Relaxed structures from a DFT study of interstitial H in amorphous InGaZnO4 (cooled at 270 K/ps)

They can include metastable forms and reference structures, such as a clean host or a free molecule. Learned potentials proposed many of the starting structures, and made any amorphous part.

A periodic cell (Ga24HIn24O96Zn24, charge +1), relaxed in HSE06:
169
Lattice="13.0612 0 0 0 13.0612 0 0 0 13.0612" pbc="T T T"
In 2.167 12.207 0.019
Ga 1.255 2.603 0.196
O 2.191 4.263 0.166
O 10.703 13.051 0.273
O 12.508 1.998 0.543
Ga 6.603 3.842 0.527
In 7.613 7.008 0.606
O 10.667 10.148 0.552
O 3.43 10.72 0.628
Ga 11.772 11.577 0.588
O 9.55 5.859 0.716
O 8.499 8.867 0.938
In 11.572 6.258 1.048
O 5.736 8.325 1.134
O 7.683 12.094 1.153
O 5.164 4.169 1.592
In 6.879 10.173 1.573
Ga 11.484 1.023 1.783
In 5.681 0.009 1.938
O 7.897 3.609 1.867
O 11.814 8.076 1.87
H 8.999 2.01 1.974
O 1.667 2.673 2.096
O 2.221 12.66 2.055
In 3.171 4.392 2.151
O 11.489 4.626 2.268
O 12.153 12.347 2.267
O 9.641 1.41 2.403
In 10.023 9.243 2.364
Zn 9.602 4.318 2.495
O 4.375 1.493 2.608
O 6.973 6.556 2.62
O 3.404 8.384 2.586
O 5.331 11.131 2.566
In 3.321 10.488 2.704
Ga 2.6 1.248 2.772
O 1.459 5.403 2.773
Ga 5.134 7.586 2.773
O 1.115 10.168 2.768
Zn 8.535 12.568 2.796
Zn 6.537 4.699 2.963
In 0.097 3.804 3.105
Ga 12.926 8.904 3.069
O 8.309 10.379 3.26
O 4.263 6.076 3.447
O 6.957 0.508 3.512
O 12.073 1.843 3.455
In 0.801 12.06 3.503
In 2.308 7.017 3.878
O 11.475 9.799 3.93
Zn 7.689 7.777 3.999
O 9.506 7.94 3.984
Zn 4.867 2.505 4.227
O 5.945 8.546 4.167
O 1.675 0.875 4.343
O 3.295 3.634 4.322
O 0.429 7.704 4.279
O 9.643 3.743 4.542
O 9.515 12.612 4.465
In 9.802 1.606 4.602
O 2.918 11.396 4.611
O 6.191 3.985 4.7
Zn 11.094 11.591 4.662
Ga 12.983 1.505 5.173
O 0.087 3.532 5.206
O 12.692 12.572 5.189
Ga 6.589 0.584 5.302
Ga 10.5 8.757 5.305
In 8.097 10.853 5.28
In 4.619 5.279 5.407
O 4.827 1.072 5.539
Zn 7.941 3.749 5.591
O 2.52 5.881 5.749
O 2.771 8.481 5.734
O 8 1.722 5.867
Zn 11.202 3.858 5.891
In 2.987 0.189 6.002
Ga 5.678 8.638 5.999
O 9.995 10.405 6.018
O 11.273 1.784 6.149
In 2.068 3.788 6.066
Zn 13.037 8.017 6.087
Ga 3.023 10.237 6.064
O 11.202 7.42 6.231
O 6.875 12.123 6.292
O 7.481 9.069 6.373
O 5.487 6.885 6.487
O 1.576 1.678 6.705
O 4.762 10.083 6.684
Zn 0.032 11.662 6.867
O 12.607 9.807 6.971
O 1.995 11.508 7.034
O 4.174 4.086 7.103
Ga 2.517 7.205 7.059
O 7.754 4.457 7.362
O 10.717 4.659 7.576
O 0.825 7.373 7.706
Zn 5.608 11.529 7.7
Zn 8.005 1.313 7.832
Zn 5.995 3.833 7.847
Zn 10.311 11.252 7.8
Zn 10.799 6.662 7.901
O 4.026 12.833 7.993
O 1.447 4.128 8.099
Ga 8.079 8.738 8.12
O 11.858 12.415 8.164
In 11.011 1.296 8.274
O 6.25 1.964 8.259
Zn 5.556 6.742 8.449
O 9.198 12.944 8.404
Ga 1.308 2.149 8.519
O 3.547 6.768 8.509
O 9.075 7.267 8.502
Ga 9.138 4.313 8.557
O 12.569 2.575 8.711
Zn 12.579 4.509 8.731
In 0.439 9.202 8.688
O 9.017 10.166 8.736
Ga 4.674 1.315 8.79
O 9.326 2.483 8.907
O 2.521 9.45 9.018
In 3.287 4.648 9.065
O 6.495 8.346 9.084
In 2.442 11.637 9.132
O 3.207 2.451 9.294
O 5.452 4.993 9.427
O 1.41 0.523 9.495
O 11.785 6.07 9.538
O 6.21 11.482 9.54
In 8.231 11.737 9.859
O 0.539 11.008 10.014
Zn 12.711 12.751 10.005
O 8.653 5.011 10.258
In 2.87 7.737 10.275
Zn 8.953 6.995 10.39
O 4.948 0.85 10.563
O 11.391 0.97 10.648
O 2.185 5.726 10.598
O 12.923 8.586 10.595
Zn 2.848 1.144 10.845
Zn 9.398 1.752 10.765
Zn 6.7 4.687 10.799
Ga 6.253 8.649 10.9
Ga 11.972 7.102 11.007
O 3.073 11.957 11.11
O 8.018 0.462 11.258
O 4.689 7.732 11.314
In 5.109 11.814 11.325
Ga 0.774 9.9 11.537
O 0.366 3.324 11.591
O 10.367 7.783 11.61
O 7.808 7.998 11.639
O 8.971 10.866 11.584
Ga 6.358 1.228 11.714
Ga 11.854 2.328 11.861
Ga 1.154 5.021 11.917
O 6.612 2.968 11.98
O 10.169 3.056 11.971
O 2.193 8.816 11.963
O 5.819 10.054 12.063
Zn 9.25 4.684 12.238
Ga 9.447 9.268 12.324
O 12.763 6.125 12.394
O 2.181 1.165 12.611
O 7.145 5.325 12.601
O 0.308 11.209 12.765
Zn 8.961 12.407 12.791
O 5.522 0.137 12.936
In 4.086 8.949 12.957

A periodic cell (Ga24HIn24O96Zn24, charge -1), relaxed in r2SCAN:
169
Lattice="13.0612 0 0 0 13.0612 0 0 0 13.0612" pbc="T T T"
In 2.234 12.232 0.03
Ga 1.197 2.595 0.226
O 2.121 4.265 0.165
O 9.562 6.009 0.382
O 10.678 13.041 0.425
In 7.583 6.83 0.536
O 12.488 1.927 0.579
Ga 6.534 3.386 0.645
O 3.471 10.729 0.643
O 8.512 8.809 0.711
O 10.816 10.106 0.658
Ga 11.81 11.622 0.707
In 11.484 6.075 1.109
O 5.723 8.3 1.063
O 7.737 12.112 1.216
In 6.896 10.163 1.432
O 5.156 4.212 1.639
Ga 11.515 1.044 1.937
O 11.78 7.928 1.877
O 7.85 3.717 1.962
In 5.672 13.05 1.974
O 1.691 2.667 2.116
O 2.225 12.657 2.084
In 3.169 4.375 2.155
O 11.405 4.41 2.264
In 9.965 9.048 2.335
O 12.154 12.32 2.416
O 3.375 8.34 2.468
Zn 8.605 0.018 2.607
O 4.371 1.513 2.608
O 9.826 1.564 2.604
Zn 9.63 3.621 2.603
O 6.954 6.656 2.586
O 5.376 11.085 2.58
Ga 5.13 7.564 2.722
O 1.091 10.121 2.724
In 3.354 10.442 2.71
Ga 2.604 1.243 2.82
O 1.435 5.393 2.78
Zn 6.575 4.79 2.958
Ga 12.891 8.857 3.023
In 0.106 3.791 3.172
O 8.176 9.994 3.214
O 6.938 0.599 3.527
O 12.307 1.831 3.529
O 4.242 6.089 3.472
In 0.876 12.007 3.586
In 2.303 7.019 3.87
Zn 7.645 8.008 3.928
O 11.425 9.737 3.874
O 9.496 7.785 4.012
O 5.805 8.575 4.145
Zn 4.913 2.544 4.184
O 0.406 7.683 4.267
O 9.437 12.5 4.337
O 1.745 0.85 4.425
O 3.3 3.634 4.381
Zn 11.11 11.579 4.47
O 2.877 11.344 4.592
O 9.692 3.635 4.7
O 6.208 4.013 4.705
In 9.834 1.486 4.781
In 8.085 10.905 5.114
O 12.668 12.545 5.2
Ga 6.569 0.613 5.331
Ga 13.046 1.494 5.278
O 0.088 3.578 5.302
Ga 10.446 8.729 5.287
In 4.627 5.275 5.432
O 4.806 1.09 5.497
Zn 7.941 3.74 5.614
O 2.712 8.503 5.73
O 2.501 5.899 5.764
O 8.003 1.694 5.912
Zn 11.232 3.817 5.975
Ga 5.627 8.692 5.968
O 9.96 10.399 5.969
In 3.012 0.238 6.091
In 2.072 3.813 6.124
Zn 13.032 8.06 6.064
Ga 2.972 10.253 6.096
O 11.213 7.443 6.242
O 6.846 12.099 6.234
O 11.336 1.717 6.26
O 7.436 9.128 6.301
O 5.426 6.944 6.478
O 4.713 10.12 6.711
O 1.528 1.688 6.77
O 12.62 9.83 6.94
Zn 13.057 11.697 6.89
O 1.981 11.563 7.047
Ga 2.461 7.226 7.06
O 4.182 4.134 7.177
O 7.739 4.477 7.379
O 10.732 4.696 7.61
O 0.765 7.386 7.717
Zn 10.26 11.279 7.734
Zn 5.628 11.558 7.688
Zn 7.978 1.363 7.884
Zn 10.788 6.697 7.901
Zn 6.02 3.877 8.012
Ga 8.039 8.833 8.049
O 6.17 1.945 8.06
O 4.045 12.871 8.06
O 1.42 4.162 8.15
O 11.838 12.362 8.222
Zn 5.473 6.863 8.404
O 9.042 7.358 8.411
O 9.179 12.98 8.392
In 11.007 1.264 8.454
O 3.474 6.815 8.524
Ga 1.289 2.18 8.597
Ga 9.131 4.355 8.569
In 0.378 9.233 8.7
O 8.983 10.224 8.739
O 12.554 2.607 8.8
Zn 12.544 4.541 8.765
Ga 4.713 1.354 8.9
O 9.33 2.519 8.886
O 6.437 8.471 9.017
O 2.486 9.465 8.975
In 3.276 4.697 9.105
In 2.477 11.646 9.159
O 3.198 2.498 9.337
O 5.455 5.179 9.449
O 1.433 0.527 9.534
O 6.228 11.547 9.516
O 11.755 6.125 9.554
In 8.253 11.813 9.909
O 0.556 10.998 10.058
Zn 12.754 12.712 10.078
O 8.735 5.14 10.226
Zn 9.015 7.103 10.304
In 2.728 7.765 10.281
O 2.098 5.738 10.62
O 12.969 8.565 10.637
O 11.429 0.853 10.684
O 4.94 0.969 10.693
O 7.044 2.807 10.704
Zn 8.909 2.008 10.76
Zn 6.704 5.561 10.807
Ga 6.175 8.657 10.846
Zn 2.88 1.173 10.886
Ga 11.929 7.127 11.046
O 3.139 11.932 11.127
O 4.581 7.79 11.25
H 7.106 3.57 11.29
In 5.219 11.904 11.336
O 7.908 0.406 11.386
O 10.331 8.005 11.423
O 7.394 7.393 11.459
O 0.262 3.295 11.631
Ga 0.748 9.928 11.603
O 9.065 10.931 11.619
Ga 11.76 2.215 11.895
Ga 1.056 4.993 11.92
Ga 6.298 1.511 12.013
O 10.088 2.968 11.959
O 2.146 8.831 12.027
O 5.928 10.058 12.051
Zn 9.207 4.62 12.179
O 12.678 6.113 12.417
Ga 9.689 9.43 12.388
O 2.168 1.187 12.628
O 7.123 4.91 12.601
O 0.313 11.271 12.806
Zn 8.952 12.535 12.794
O 5.434 0.088 12.996
In 4.058 8.938 12.966

A periodic cell (Ga24HIn24O96Zn24, charge -1), relaxed in HSE06:
169
Lattice="13.0612 0 0 0 13.0612 0 0 0 13.0612" pbc="T T T"
In 2.215 12.237 0.028
Ga 1.194 2.597 0.226
O 2.108 4.272 0.175
O 9.574 6.01 0.373
O 10.673 13.022 0.438
In 7.607 6.826 0.521
O 12.488 1.918 0.575
Ga 6.539 3.384 0.655
O 8.502 8.805 0.735
O 10.805 10.098 0.668
O 3.419 10.725 0.658
Ga 11.807 11.609 0.716
In 11.486 6.077 1.103
O 5.681 8.386 1.089
O 7.742 12.076 1.244
In 6.9 10.157 1.549
O 5.136 4.184 1.635
Ga 11.517 1.036 1.936
O 11.78 7.917 1.885
O 7.849 3.736 1.969
In 5.658 13.05 1.963
O 1.696 2.679 2.114
O 2.182 12.675 2.07
In 3.164 4.38 2.152
O 11.416 4.426 2.264
In 9.972 9.03 2.336
O 12.142 12.312 2.423
O 6.931 6.67 2.534
Zn 8.597 0.025 2.619
O 4.356 1.489 2.616
O 9.84 1.558 2.625
Zn 9.633 3.618 2.618
O 3.353 8.348 2.571
O 5.341 11.107 2.584
Ga 5.105 7.588 2.724
O 1.064 10.13 2.722
In 3.331 10.431 2.71
Ga 2.587 1.243 2.815
O 1.443 5.386 2.795
Zn 6.544 4.804 2.938
Ga 12.888 8.852 3.028
In 0.109 3.795 3.167
O 8.2 9.981 3.255
O 6.921 0.608 3.505
O 12.336 1.833 3.505
O 4.248 6.086 3.463
In 0.876 12.008 3.58
In 2.295 7.007 3.889
Zn 7.653 7.964 3.916
O 11.412 9.727 3.867
O 9.504 7.768 4.004
O 5.833 8.564 4.144
Zn 4.896 2.54 4.186
O 0.412 7.696 4.276
O 1.749 0.843 4.427
O 3.296 3.642 4.389
Zn 11.114 11.582 4.439
O 9.434 12.502 4.353
O 2.86 11.335 4.581
O 9.686 3.621 4.707
O 6.199 4.027 4.694
In 9.82 1.481 4.794
In 8.111 10.895 5.143
O 12.675 12.54 5.19
Ga 6.565 0.598 5.307
Ga 13.046 1.494 5.255
O 0.093 3.572 5.288
Ga 10.443 8.723 5.276
In 4.62 5.277 5.421
O 4.806 1.077 5.497
Zn 7.924 3.735 5.607
O 2.502 5.903 5.767
O 2.685 8.512 5.763
O 7.989 1.683 5.901
Zn 11.232 3.81 5.971
Ga 5.642 8.694 5.962
O 9.973 10.388 5.973
In 3.011 0.248 6.094
In 2.068 3.82 6.118
Zn 13.036 8.078 6.078
Ga 2.978 10.258 6.087
O 11.337 1.712 6.24
O 11.218 7.46 6.245
O 6.846 12.09 6.206
O 7.445 9.125 6.308
O 5.413 6.948 6.459
O 4.721 10.121 6.69
O 1.545 1.699 6.759
Zn 0.007 11.699 6.885
O 12.638 9.838 6.978
O 2.002 11.57 7.048
Ga 2.458 7.223 7.069
O 4.183 4.154 7.17
O 7.745 4.463 7.378
O 10.734 4.694 7.611
O 0.77 7.392 7.729
Zn 10.269 11.277 7.744
Zn 5.626 11.569 7.671
Zn 7.98 1.364 7.878
Zn 10.787 6.694 7.895
Zn 6.017 3.874 8.009
O 6.172 1.947 8.083
O 1.43 4.16 8.14
Ga 8.045 8.832 8.052
O 4.042 12.878 8.065
O 11.843 12.38 8.212
Zn 5.464 6.847 8.382
O 9.053 7.371 8.42
O 9.186 12.984 8.405
In 11.015 1.269 8.453
O 3.468 6.808 8.529
Ga 1.3 2.181 8.581
Ga 9.134 4.346 8.566
In 0.407 9.229 8.714
O 8.973 10.235 8.735
O 12.566 2.603 8.781
Zn 12.547 4.541 8.765
Ga 4.713 1.354 8.909
O 9.342 2.514 8.881
O 6.44 8.452 9
O 2.497 9.466 9.008
In 3.276 4.695 9.097
In 2.479 11.648 9.163
O 3.201 2.506 9.332
O 5.45 5.175 9.445
O 1.446 0.532 9.521
O 6.248 11.614 9.493
O 11.757 6.13 9.56
In 8.262 11.816 9.911
O 0.57 11.004 10.056
Zn 12.766 12.723 10.057
O 8.736 5.138 10.217
Zn 9.018 7.098 10.308
In 2.741 7.747 10.29
O 2.1 5.729 10.619
O 12.953 8.585 10.641
O 11.446 0.868 10.677
O 4.939 0.991 10.705
O 7.07 2.811 10.733
Zn 8.928 1.998 10.762
Zn 6.704 5.532 10.808
Ga 6.156 8.619 10.816
Zn 2.878 1.178 10.886
Ga 11.929 7.138 11.046
O 3.143 11.947 11.126
H 7.137 3.55 11.343
O 4.579 7.746 11.257
In 5.221 11.931 11.297
O 7.926 0.401 11.393
O 10.327 8.006 11.435
O 7.388 7.388 11.461
O 0.257 3.308 11.647
Ga 0.758 9.933 11.596
O 9.05 10.912 11.615
Ga 11.766 2.218 11.897
Ga 1.057 5.001 11.926
O 5.848 10.051 11.942
Ga 6.319 1.502 12.022
O 10.1 2.972 11.956
O 2.164 8.844 12.003
Zn 9.213 4.619 12.169
O 12.679 6.125 12.418
Ga 9.676 9.424 12.402
O 2.154 1.185 12.623
O 7.128 4.909 12.607
O 0.306 11.265 12.803
Zn 8.94 12.502 12.808
In 4.092 9.011 12.896
O 5.473 0.061 12.985

A periodic cell (Ga24HIn24O96Zn24, charge -1), relaxed in r2SCAN:
169
Lattice="13.0612 0 0 0 13.0612 0 0 0 13.0612" pbc="T T T"
In 2.226 12.241 0.019
Ga 1.181 2.599 0.209
O 2.109 4.271 0.159
O 10.642 13.041 0.447
Ga 6.346 3.434 0.494
O 9.52 5.92 0.528
In 7.567 6.892 0.5
O 12.479 1.918 0.57
O 10.804 10.1 0.624
O 3.475 10.761 0.668
Ga 11.785 11.62 0.694
O 8.514 8.84 0.792
In 11.485 6.121 1.094
O 5.702 8.394 1.111
O 7.73 12.141 1.226
In 6.905 10.2 1.519
O 5.104 4.29 1.583
In 5.692 0.07 1.911
Ga 11.507 1.051 1.932
O 11.81 7.955 1.885
O 1.664 2.683 2.105
O 7.779 3.526 2.123
In 3.124 4.402 2.143
O 2.216 12.676 2.075
O 11.451 4.452 2.256
In 9.995 9.077 2.34
O 12.138 12.328 2.408
Zn 8.635 0.016 2.601
O 4.357 1.573 2.551
O 9.819 1.615 2.596
H 7.583 2.677 2.571
O 6.96 6.664 2.558
O 3.379 8.394 2.587
O 5.387 11.195 2.616
Zn 9.74 3.675 2.658
Ga 5.123 7.625 2.75
O 1.103 10.145 2.741
In 3.371 10.498 2.729
Ga 2.598 1.264 2.797
O 1.427 5.435 2.792
Zn 6.416 4.873 2.935
Ga 12.913 8.876 3.042
In 0.121 3.807 3.186
O 8.201 10.021 3.255
O 6.972 0.846 3.427
O 12.283 1.845 3.54
O 4.278 6.105 3.475
In 0.86 12.031 3.573
In 2.311 7.046 3.907
Zn 7.678 7.991 3.918
O 11.44 9.756 3.883
O 9.524 7.796 4.01
Zn 4.868 2.566 4.176
O 5.86 8.575 4.182
O 3.274 3.663 4.342
O 0.407 7.702 4.294
O 9.43 12.528 4.33
O 1.74 0.867 4.402
Zn 11.104 11.593 4.483
O 2.886 11.378 4.617
O 9.704 3.666 4.697
O 6.203 4.028 4.673
In 9.862 1.502 4.785
In 8.099 10.898 5.153
O 12.669 12.555 5.205
Ga 6.587 0.668 5.254
Ga 13.054 1.502 5.286
O 0.096 3.593 5.303
Ga 10.464 8.74 5.293
O 4.803 1.076 5.421
In 4.635 5.309 5.443
Zn 7.94 3.762 5.599
O 2.517 5.917 5.776
O 2.73 8.507 5.753
O 8.018 1.721 5.887
Zn 11.254 3.828 5.99
Ga 5.667 8.683 6.013
O 9.987 10.421 5.967
In 3.012 0.222 6.056
In 2.083 3.824 6.118
Zn 13.029 8.057 6.092
Ga 2.994 10.256 6.104
O 6.825 12.143 6.147
O 11.345 1.735 6.265
O 11.205 7.451 6.264
O 7.465 9.143 6.349
O 5.462 6.935 6.52
O 1.526 1.684 6.748
O 4.739 10.126 6.708
Zn 0.002 11.687 6.889
O 12.601 9.827 6.971
O 4.161 4.108 7.128
Ga 2.483 7.239 7.089
O 1.977 11.544 7.053
O 7.735 4.483 7.366
O 10.741 4.711 7.607
Zn 5.647 11.598 7.641
O 0.782 7.386 7.732
Zn 10.293 11.267 7.747
Zn 7.972 1.358 7.873
Zn 6.001 3.847 7.935
Zn 10.796 6.712 7.933
O 6.149 1.918 7.964
O 4.036 12.871 8.009
O 1.42 4.164 8.138
Ga 8.062 8.817 8.096
O 11.854 12.37 8.224
O 9.184 12.974 8.355
In 11.002 1.26 8.472
Ga 9.143 4.354 8.545
O 3.509 6.799 8.536
Zn 5.53 6.803 8.468
O 9.047 7.33 8.457
Ga 1.287 2.175 8.577
In 0.389 9.229 8.718
Ga 4.699 1.359 8.842
O 12.556 2.607 8.793
Zn 12.559 4.542 8.769
O 9.019 10.217 8.752
O 9.327 2.519 8.858
O 6.452 8.442 9.031
O 2.5 9.448 8.977
In 3.278 4.686 9.097
In 2.489 11.635 9.154
O 3.187 2.497 9.3
O 5.44 5.088 9.426
O 1.442 0.523 9.517
O 6.251 11.593 9.461
O 11.786 6.125 9.553
In 8.273 11.82 9.898
O 0.575 10.998 10.058
Zn 12.772 12.71 10.074
O 8.754 5.082 10.235
Zn 8.921 7.042 10.349
In 2.759 7.754 10.292
O 4.9 0.957 10.626
O 2.094 5.736 10.611
O 11.447 0.843 10.684
O 7.013 2.811 10.705
O 12.93 8.59 10.652
Zn 8.832 2.103 10.752
Zn 6.765 4.715 10.758
Zn 2.869 1.171 10.864
Ga 6.195 8.623 10.861
Ga 11.915 7.131 11.046
O 3.142 11.922 11.125
O 4.598 7.765 11.278
In 5.233 11.927 11.286
O 7.924 0.406 11.355
O 10.309 7.923 11.494
O 0.248 3.301 11.63
O 7.544 7.632 11.57
Ga 0.74 9.933 11.61
O 9.032 10.912 11.625
Ga 6.294 1.546 11.876
Ga 11.744 2.212 11.887
Ga 1.046 4.999 11.909
O 10.078 2.965 11.971
O 2.156 8.852 12.017
O 5.866 10.078 11.997
Zn 9.187 4.607 12.229
O 12.679 6.121 12.416
Ga 9.624 9.387 12.381
O 2.168 1.197 12.614
O 7.136 4.947 12.694
O 0.304 11.284 12.806
Zn 8.932 12.537 12.771
O 5.476 0.143 12.931
In 4.091 9.017 12.914

A periodic cell (Ga24HIn24O96Zn24, charge -1), relaxed in HSE06:
169
Lattice="13.0612 0 0 0 13.0612 0 0 0 13.0612" pbc="T T T"
In 2.206 12.243 0.016
Ga 1.179 2.601 0.208
O 2.097 4.278 0.169
Ga 6.337 3.443 0.486
O 9.531 5.928 0.506
In 7.59 6.892 0.491
O 10.642 13.03 0.457
O 12.477 1.92 0.569
O 10.793 10.098 0.637
O 3.424 10.75 0.672
Ga 11.784 11.612 0.699
O 8.509 8.84 0.817
In 11.484 6.125 1.087
O 5.674 8.457 1.131
O 7.734 12.114 1.253
O 5.086 4.271 1.583
In 6.908 10.197 1.602
In 5.687 0.067 1.902
Ga 11.515 1.045 1.932
O 11.806 7.945 1.894
O 1.674 2.691 2.102
O 7.787 3.54 2.12
In 3.118 4.406 2.142
O 2.189 12.687 2.062
O 11.463 4.473 2.264
In 9.999 9.068 2.344
O 12.14 12.327 2.406
O 6.944 6.672 2.52
Zn 8.631 0.018 2.618
O 4.351 1.547 2.561
O 9.837 1.607 2.622
H 7.587 2.696 2.561
O 3.366 8.403 2.647
O 5.358 11.208 2.605
Zn 9.758 3.666 2.678
O 1.084 10.152 2.746
In 3.352 10.494 2.723
Ga 2.59 1.261 2.79
O 1.438 5.43 2.806
Ga 5.107 7.644 2.751
Zn 6.399 4.88 2.917
Ga 12.908 8.873 3.046
In 0.128 3.812 3.18
O 8.216 10.014 3.288
O 6.96 0.831 3.421
O 12.318 1.851 3.516
O 4.283 6.112 3.47
In 0.86 12.035 3.565
In 2.306 7.04 3.918
Zn 7.682 7.958 3.903
O 11.429 9.748 3.881
O 9.527 7.788 4.005
Zn 4.855 2.559 4.181
O 5.878 8.565 4.181
O 3.274 3.671 4.345
O 0.417 7.717 4.299
O 9.431 12.527 4.349
O 1.748 0.858 4.399
Zn 11.107 11.59 4.482
O 2.881 11.371 4.608
O 9.7 3.65 4.708
O 6.195 4.041 4.663
In 9.845 1.494 4.802
Ga 6.582 0.65 5.242
In 8.117 10.888 5.177
O 12.68 12.549 5.196
Ga 13.057 1.503 5.264
O 0.104 3.59 5.29
Ga 10.459 8.734 5.286
O 4.803 1.066 5.427
In 4.629 5.311 5.431
Zn 7.926 3.756 5.596
O 2.52 5.921 5.774
O 2.715 8.513 5.775
O 8.003 1.71 5.882
Zn 11.256 3.818 5.989
Ga 5.677 8.681 6.007
O 9.995 10.411 5.974
In 3.011 0.222 6.054
In 2.083 3.831 6.11
Zn 13.034 8.07 6.103
Ga 3.002 10.258 6.094
O 6.827 12.13 6.13
O 11.348 1.729 6.244
O 11.21 7.466 6.265
O 7.468 9.14 6.359
O 5.449 6.936 6.505
O 1.541 1.691 6.731
O 4.744 10.122 6.695
Zn 0.012 11.689 6.888
O 12.621 9.832 7.002
O 4.158 4.124 7.115
Ga 2.487 7.235 7.093
O 1.995 11.545 7.053
O 7.737 4.468 7.369
O 10.738 4.708 7.608
Zn 5.644 11.6 7.635
O 0.792 7.39 7.736
Zn 10.291 11.27 7.762
Zn 7.974 1.363 7.875
Zn 5.992 3.839 7.929
Zn 10.79 6.709 7.927
O 6.145 1.915 7.983
O 4.031 12.871 8.012
O 1.43 4.162 8.124
Ga 8.06 8.818 8.104
O 11.854 12.386 8.214
O 9.188 12.98 8.377
In 11.009 1.265 8.474
Ga 9.143 4.347 8.545
O 3.503 6.793 8.541
Zn 5.521 6.789 8.451
O 9.055 7.347 8.467
Ga 1.298 2.173 8.555
In 0.418 9.221 8.727
Ga 4.695 1.352 8.849
O 12.568 2.602 8.767
Zn 12.563 4.541 8.768
O 8.998 10.231 8.751
O 9.34 2.517 8.855
O 6.453 8.42 9.032
O 2.511 9.447 9.011
In 3.276 4.682 9.087
In 2.488 11.634 9.155
O 3.188 2.5 9.29
O 5.429 5.076 9.423
O 1.452 0.525 9.498
O 6.261 11.642 9.454
O 11.789 6.129 9.557
In 8.272 11.824 9.907
O 0.586 11.001 10.055
Zn 12.782 12.718 10.054
O 8.747 5.087 10.226
In 2.777 7.738 10.304
Zn 8.925 7.047 10.356
O 4.896 0.973 10.636
O 2.1 5.726 10.612
O 12.922 8.604 10.648
O 11.467 0.862 10.677
O 7.035 2.804 10.718
Zn 8.85 2.09 10.756
Zn 6.759 4.698 10.754
Zn 2.863 1.169 10.861
Ga 6.18 8.598 10.852
Ga 11.917 7.141 11.043
O 3.139 11.941 11.122
O 4.598 7.734 11.3
In 5.225 11.945 11.264
O 7.938 0.401 11.364
O 10.314 7.933 11.499
O 0.243 3.315 11.643
O 7.552 7.658 11.583
Ga 0.75 9.932 11.6
O 9.024 10.9 11.624
Ga 6.31 1.539 11.878
Ga 11.748 2.219 11.89
Ga 1.048 5.008 11.915
O 5.803 10.077 11.917
O 10.088 2.971 11.97
O 2.166 8.852 12.001
Zn 9.177 4.604 12.217
O 12.68 6.132 12.416
Ga 9.613 9.384 12.394
O 2.148 1.193 12.608
O 7.126 4.961 12.694
O 0.298 11.274 12.801
Zn 8.924 12.51 12.786
O 5.507 0.125 12.924
In 4.102 9.054 12.882
